Relaxed surfaces of Cs2CdGeSe4 (Pca21)

Miller indices refer to the conventional cell with roughly a = 14.2 Å, b = 7.0 Å, c = 21.4 Å. A slab's termination, or an adsorbate's site, needn't be the most stable one. Unless it was free, the lattice is the bulk crystal's, which may come from another functional.

A (012) slab (16 Cd, 32 Cs, 16 Ge and 64 Se atoms), relaxed in r2SCAN+rVV10 with the first 44 atoms held:
128
Lattice="14.0191 0 0 0 25.8958 0 0 0 27.6714" pbc="T T F"
Cs 10.667 8.342 11.762
Cs 10.361 21.289 11.762
Cs 7.79 1.559 12.239
Cs 13.239 14.507 12.239
Se 11.372 0.245 12.4
Se 9.657 13.193 12.4
Cs 0.78 1.259 12.718
Cs 6.229 14.207 12.718
Se 13.484 6.645 12.98
Se 7.544 19.593 12.98
Se 6.711 4.695 13.078
Se 0.298 17.643 13.078
Cs 10.734 4.067 13.242
Cs 3.658 7.439 13.204
Cs 10.294 17.015 13.242
Cs 3.352 20.386 13.204
Se 4.336 11.033 13.606
Se 2.673 23.981 13.606
Cs 7.747 10.162 13.657
Cs 13.281 23.11 13.657
Cs 0.738 9.938 14.015
Cs 6.272 22.886 14.015
Cs 3.725 3.257 14.537
Cs 3.285 16.204 14.537
Se 11.346 10.273 14.82
Se 9.683 23.221 14.82
Se 9.564 7.03 15.017
Cd 10.395 12.718 14.989
Se 11.465 19.978 15.017
Cd 10.634 25.666 14.989
Se 5.995 0.465 15.193
Se 13.721 3.383 15.173
Se 1.015 13.413 15.193
Se 7.308 16.331 15.173
Cd 7.088 6.092 15.289
Cd 13.941 19.04 15.289
Cd 0.079 5.982 15.465
Cd 6.931 18.93 15.465
Cd 3.385 12.253 15.732
Cd 3.624 25.201 15.732
Se 9.355 1.88 15.941
Se 11.673 14.828 15.941
Se 5.765 8.256 15.994
Se 1.245 21.204 15.994
Cs 0.806 12.814 8.557
Cs 6.203 25.762 8.557
Cs 3.534 6.782 8.706
Cs 3.475 19.73 8.706
Se 9.609 0.972 8.991
Se 11.419 13.92 8.991
Se 13.747 6.875 9.198
Se 9.628 10.558 9.2
Se 7.282 19.823 9.198
Se 11.401 23.506 9.2
Se 6.041 4.03 9.3
Se 0.968 16.978 9.3
Cd 10.573 3.232 9.722
Cd 10.456 16.18 9.722
Cd 7.225 10.013 9.931
Se 5.599 12.006 9.947
Cd 13.804 22.961 9.931
Se 1.41 24.954 9.947
Se 9.378 5.506 10.106
Se 11.65 18.454 10.106
Se 2.561 9.847 10.344
Se 4.449 22.795 10.344
Se 13.069 3.349 10.435
Cd 0.024 9.116 10.387
Se 7.96 16.297 10.435
Cd 6.985 22.064 10.387
Cd 3.959 3.062 10.502
Ge 10.68 12.223 10.509
Cd 3.05 16.01 10.502
Ge 10.348 25.171 10.509
Se 6.311 7.739 10.839
Se 0.699 20.687 10.839
Ge 7.146 5.479 10.88
Ge 13.883 18.426 10.88
Ge 0.029 5.398 11.031
Ge 6.981 18.346 11.031
Se 12.819 11.25 11.177
Se 8.21 24.198 11.177
Ge 3.784 11.617 11.401
Ge 3.225 24.565 11.401
Se 4.454 0.72 11.519
Se 2.297 4.767 11.488
Se 2.555 13.667 11.519
Se 4.713 17.715 11.488
Se 7.936 12.702 16.032
Se 13.092 25.65 16.032
Se 2.598 6.121 16.278
Se 4.412 19.069 16.278
Ge 10.721 8.602 16.409
Ge 10.307 21.55 16.409
Ge 7.126 1.82 16.838
Ge 13.902 14.768 16.838
Ge 0.073 1.751 16.881
Se 6.323 4.089 16.863
Ge 6.937 14.698 16.881
Se 0.686 17.036 16.863
Se 2.376 1.154 17.095
Se 12.768 7.562 17.076
Se 2.657 10.059 17.095
Se 4.633 14.102 17.095
Se 8.261 20.51 17.076
Se 4.352 23.007 17.095
Ge 3.76 7.952 17.276
Ge 3.25 20.9 17.276
Cs 10.969 4.563 17.637
Cs 10.06 17.511 17.637
Cs 13.474 10.862 18.008
Cs 7.555 23.81 18.008
Se 9.733 9.45 18.308
Se 11.295 22.398 18.308
Cs 5.965 10.939 18.56
Cs 1.045 23.886 18.56
Cs 10.742 0.163 18.875
Cs 10.287 13.111 18.875
Se 7.119 1.233 19.049
Se 13.476 2.404 18.998
Cs 7.514 6.732 18.962
Se 13.909 14.18 19.049
Se 7.552 15.352 18.998
Cs 13.514 19.68 18.962
Cs 3.191 4.01 19.118
Cs 3.819 16.958 19.118
Se 4.202 7.569 19.498
Se 2.808 20.517 19.498

A (012) slab (16 Cd, 32 Cs, 16 Ge and 64 Se atoms), relaxed in r2SCAN+rVV10 with the first 42 atoms held:
128
Lattice="14.0191 0 0 0 25.8958 0 0 0 28.029" pbc="T T F"
Cs 7.79 5.207 12.239
Cs 13.239 18.155 12.239
Se 11.372 3.892 12.4
Se 9.657 16.84 12.4
Cs 0.78 4.907 12.718
Cs 6.229 17.855 12.718
Se 13.484 10.293 12.98
Se 7.544 23.241 12.98
Se 6.711 8.343 13.078
Se 0.298 21.291 13.078
Cs 10.734 7.715 13.242
Cs 3.658 11.086 13.204
Cs 10.294 20.663 13.242
Cs 3.352 24.034 13.204
Se 2.673 1.733 13.606
Se 4.336 14.681 13.606
Cs 13.281 0.862 13.657
Cs 7.747 13.81 13.657
Cs 6.272 0.638 14.015
Cs 0.738 13.586 14.015
Cs 3.725 6.904 14.537
Cs 3.285 19.852 14.537
Se 9.683 0.973 14.82
Se 11.346 13.92 14.82
Cd 10.634 3.418 14.989
Se 9.564 10.678 15.017
Cd 10.395 16.366 14.989
Se 11.465 23.625 15.017
Se 5.995 4.113 15.193
Se 13.721 7.031 15.173
Se 1.015 17.061 15.193
Se 7.308 19.979 15.173
Cd 7.088 9.74 15.289
Cd 13.941 22.688 15.289
Cd 0.079 9.63 15.465
Cd 6.931 22.578 15.465
Cd 3.624 2.953 15.732
Cd 3.385 15.901 15.732
Se 9.355 5.528 15.941
Se 11.673 18.476 15.941
Se 5.765 11.904 15.994
Se 1.245 24.852 15.994
Cs 0.811 16.411 8.574
Cs 3.576 10.442 8.719
Cs 3.488 23.435 8.656
Se 9.506 4.569 9.033
Se 11.428 17.538 9.016
Se 11.395 1.233 9.224
Se 13.771 10.497 9.212
Se 9.628 14.175 9.235
Se 7.281 23.58 9.219
Se 6.036 7.766 9.292
Se 0.973 20.61 9.306
Cd 10.557 6.78 9.721
Cd 10.421 19.786 9.719
Cd 13.803 0.749 9.934
Cd 7.203 13.675 9.938
Se 1.422 2.711 9.983
Se 5.578 15.67 9.95
Se 9.398 9.097 10.133
Se 11.657 22.042 10.114
Cd 6.979 0.066 10.232
Cd 13.993 12.707 10.441
Se 2.52 13.501 10.388
Se 7.932 19.991 10.425
Se 4.411 0.414 10.532
Ge 10.324 2.913 10.515
Cd 4.028 6.61 10.454
Se 13.054 6.982 10.47
Ge 10.69 15.835 10.524
Cd 3.071 19.676 10.49
Se 0.686 24.328 10.847
Ge 7.158 9.128 10.879
Se 6.373 11.421 10.938
Ge 13.894 22.075 10.866
Ge 0.066 9.008 11.039
Ge 6.971 22.063 11
Se 12.804 14.866 11.226
Se 8.351 1.866 11.423
Ge 3.271 2.319 11.387
Se 2.334 8.374 11.442
Ge 3.762 15.272 11.399
Se 2.561 17.339 11.541
Se 4.718 21.377 11.495
Se 4.477 4.344 11.607
Cs 10.569 11.896 11.797
Cs 10.416 24.855 11.751
Se 13.072 3.396 16.087
Se 7.97 16.394 16.15
Se 2.593 9.784 16.3
Ge 10.719 12.249 16.411
Se 4.424 22.627 16.412
Ge 10.338 25.233 16.402
Ge 7.124 5.482 16.84
Ge 13.888 18.396 16.817
Ge 0.074 5.403 16.889
Se 6.328 7.745 16.888
Ge 6.934 18.405 16.911
Se 0.576 20.694 16.881
Se 2.378 4.784 17.127
Se 12.758 11.204 17.094
Se 2.666 13.731 17.135
Se 4.649 17.745 17.136
Se 8.277 24.163 17.083
Se 4.331 0.705 17.196
Ge 3.764 11.608 17.285
Ge 3.223 24.507 17.292
Cs 10.201 21.177 17.52
Cs 10.975 8.203 17.611
Cs 7.582 1.713 17.743
Cs 13.445 14.502 17.965
Se 11.256 0.159 18.35
Se 9.73 13.134 18.302
Cs 5.981 14.516 18.545
Cs 1.026 1.687 18.557
Cs 10.738 3.873 18.894
Cs 7.541 10.384 18.946
Cs 10.258 16.813 18.908
Cs 13.484 23.403 18.925
Se 13.494 6.071 19.011
Se 13.952 17.822 19.048
Se 7.537 19.211 19.009
Se 7.116 4.88 19.058
Cs 3.225 7.657 19.111
Cs 3.009 20.026 19.232
Se 4.226 11.226 19.508
Cs 6.192 22.802 19.493
Se 2.805 24.001 19.532

A (101) slab (8 Cd, 16 Cs, 8 Ge and 32 Se atoms), relaxed in r2SCAN+rVV10 with the first 24 atoms held:
64
Lattice="6.8725 0 0 0 26.0423 0 0 0 28.6854" pbc="T T F"
Ge 6.368 16.021 12.019
Se 0.552 13.912 12.066
Se 1.236 9.166 12.311
Se 4.519 20.389 12.471
Se 4.153 15.824 12.849
Cd 2.998 13.49 13.212
Cd 0.103 6.976 13.262
Cd 3.874 0.597 13.413
Se 4.519 7.944 13.372
Cd 0.103 20.081 13.395
Se 6.321 1.814 13.512
Se 0.654 17.508 13.468
Se 4.188 24.019 13.57
Cs 3.647 4.444 14.097
Cs 6.109 11.148 14.588
Cs 0.764 24.406 14.959
Cs 3.647 18.26 15.341
Se 2.685 12.245 15.524
Se 0.654 5.827 15.566
Cs 6.589 14.973 15.639
Se 2.802 1.286 15.786
Se 0.832 20.866 15.831
Cs 2.586 8.793 16.172
Cs 4.287 21.979 16.43
Cs 3.238 0.657 8.518
Cs 6.181 20.543 9.332
Se 6.428 2.11 9.446
Se 3.799 8.72 9.419
Cs 0.106 10.413 9.448
Cs 3.432 14.306 9.635
Se 3.975 23.243 9.697
Se 6.198 16.816 9.805
Cs 4.2 5.247 10.205
Cs 2.638 18.189 10.631
Cs 0.006 25.1 11.134
Se 2.709 1.98 11.527
Ge 0.422 2.739 11.541
Se 0.707 5.099 11.46
Ge 3.492 9.256 11.647
Se 4.137 11.607 11.674
Se 1.247 21.913 11.875
Ge 3.562 22.499 11.867
Cs 6.383 2.729 17.201
Se 4.17 5.852 17.234
Ge 6.429 6.495 17.544
Se 5.927 8.872 17.487
Se 5.58 25.484 17.494
Ge 3.367 13.119 17.641
Se 2.754 15.444 17.598
Ge 3.335 0.186 17.813
Se 6.47 17.665 17.99
Ge 0.537 19.876 18.024
Se 5.642 13.035 18.243
Cd 0.233 10.847 18.495
Se 2.445 24.127 18.453
Cd 2.748 4.219 18.638
Cd 3.963 17.562 18.635
Cd 6.821 23.647 18.811
Se 2.711 19.755 18.972
Se 0.582 5.564 19.409
Se 2.381 11.898 19.411
Se 6.109 21.229 19.426
Se 2.916 1.779 19.501
Cs 0.663 15.081 20.408

A (201) slab (16 Cd, 32 Cs, 16 Ge and 64 Se atoms), relaxed in r2SCAN+rVV10 with the first 56 atoms held:
128
Lattice="6.8725 0 0 0 46.0781 0 0 0 30.7212" pbc="T T F"
Se 2.72 22.249 12.446
Se 4.153 45.288 12.446
Ge 0.504 23.014 12.825
Ge 6.368 46.053 12.825
Cs 6.589 8.632 13.17
Cs 0.283 31.671 13.17
Se 6.041 2.271 13.339
Se 0.832 25.31 13.339
Se 4.188 17.905 13.49
Se 2.685 40.944 13.49
Cs 3.647 11.885 13.725
Cs 3.225 34.924 13.725
Cd 3.874 20.479 14.01
Cd 2.998 43.518 14.01
Se 6.321 21.629 14.417
Se 0.552 44.668 14.417
Ge 3.352 6.311 14.623
Ge 3.52 29.35 14.623
Se 0.832 14.278 14.867
Cs 0.764 17.924 14.932
Se 6.041 37.317 14.867
Cs 6.109 40.963 14.932
Se 5.637 6.004 15.142
Se 2.802 8.568 15.075
Se 1.236 29.043 15.142
Se 4.071 31.607 15.075
Cd 6.769 3.644 15.5
Cd 0.103 26.683 15.5
Cs 3.225 0.983 15.658
Cs 4.287 15.201 15.731
Cs 3.647 24.022 15.658
Cs 2.586 38.24 15.731
Se 2.354 4.551 15.854
Se 4.519 27.59 15.854
Se 6.321 10.654 16.122
Se 0.552 33.693 16.122
Se 2.802 20.536 16.48
Se 4.071 43.575 16.48
Ge 0.504 12.706 16.617
Ge 6.368 35.745 16.617
Cd 3.874 9.953 17.121
Cd 2.998 32.992 17.121
Se 6.218 1.943 17.433
Se 2.72 12.302 17.369
Se 0.654 24.982 17.433
Se 4.153 35.341 17.369
Cs 0.764 7.337 17.851
Se 5.637 18.409 17.912
Cs 6.109 30.376 17.851
Se 1.236 41.448 17.912
Cs 6.589 21.693 17.995
Cs 0.283 44.732 17.995
Se 2.354 16.812 18.174
Ge 3.352 18.96 18.156
Se 4.519 39.851 18.174
Ge 3.52 41.999 18.156
Se 6.455 11.853 7.945
Se 0.417 34.893 7.945
Cs 2.995 12.73 8.736
Cs 6.459 15.588 8.654
Cs 3.877 35.769 8.736
Cs 0.414 38.627 8.654
Se 3.855 17.793 9.506
Se 3.018 40.832 9.506
Se 0.548 8.333 9.59
Se 6.324 31.372 9.59
Ge 6.567 10.567 9.828
Ge 0.305 33.606 9.828
Se 0.439 0.095 10.726
Se 6.434 23.134 10.726
Se 4.391 10.337 10.807
Se 2.482 33.376 10.807
Cd 2.798 8.358 10.858
Cd 4.075 31.397 10.858
Cs 6.782 19.679 10.974
Cs 0.09 42.718 10.974
Cs 6.28 5.15 11.322
Cs 0.593 28.189 11.322
Ge 3.507 16.733 11.505
Ge 3.365 39.772 11.505
Se 0.929 11.597 11.597
Se 4.425 14.509 11.622
Se 5.944 34.636 11.597
Se 2.447 37.548 11.622
Se 1.156 16.351 11.704
Se 5.717 39.39 11.704
Cs 2.726 2.336 11.842
Cs 4.146 25.375 11.842
Se 2.857 6.083 12.275
Cd 0.082 14.012 12.252
Se 4.015 29.123 12.275
Cd 6.791 37.051 12.252
Cd 6.748 16.223 18.443
Cd 0.124 39.262 18.443
Se 6.206 13.745 18.516
Se 0.667 36.784 18.516
Cs 4.308 4.659 18.751
Cs 2.565 27.698 18.751
Se 4.159 8.112 18.98
Se 2.713 31.151 18.98
Se 2.687 1.487 19.197
Se 4.186 24.526 19.197
Ge 0.39 2.107 19.529
Ge 6.483 25.146 19.529
Cs 0.017 10.667 19.88
Cd 2.837 22.467 19.927
Cs 6.856 33.706 19.88
Cd 4.036 45.506 19.927
Se 0.934 4.338 20.186
Se 2.732 19.95 20.222
Se 5.938 27.377 20.186
Se 4.141 42.989 20.222
Cs 3.083 13.83 20.471
Cs 3.789 36.869 20.471
Se 6.151 0.75 21.092
Se 0.722 23.789 21.092
Ge 3.482 8.459 21.272
Ge 3.391 31.498 21.272
Cd 6.634 6.231 21.55
Cd 0.239 29.27 21.55
Se 1.196 8.278 21.887
Se 5.677 31.317 21.887
Se 4.021 10.57 21.952
Se 2.851 33.609 21.952
Se 4.226 6.398 22.298
Se 2.646 29.437 22.298
Cs 3.397 2.931 22.443
Cs 3.476 25.97 22.443
